Relaxed structures from a DFT study of gaseous SiMe(NH2); name: amido(methyl)silicon

They can include metastable forms and fragments. An ion may have rearranged or come apart. Learned potentials proposed many of the starting structures.

The neutral form of SiMe(NH2) (1 C, 5 H, 1 N and 1 Si atoms, singlet), relaxed in ωB97X-D3(BJ):
8
pbc="F F F"
Si 0.883 0.66 0.571
C 0.309 0.103 -1.157
H -0.768 -0.073 -1.242
H 0.824 -0.839 -1.389
H 0.611 0.819 -1.926
N -0.356 -0.067 1.5
H -1.142 -0.586 1.137
H -0.362 -0.018 2.507

The cation of SiMe(NH2) (1 C, 5 H, 1 N and 1 Si atoms, charge +1, doublet), relaxed in ωB97X-D3(BJ):
8
pbc="F F F"
Si 0.707 0.351 0.521
C 0.379 0.11 -1.282
H -0.679 -0.137 -1.411
H 1.009 -0.709 -1.644
H 0.633 1.018 -1.834
N -0.426 -0.106 1.63
H -1.325 -0.51 1.39
H -0.297 -0.016 2.631
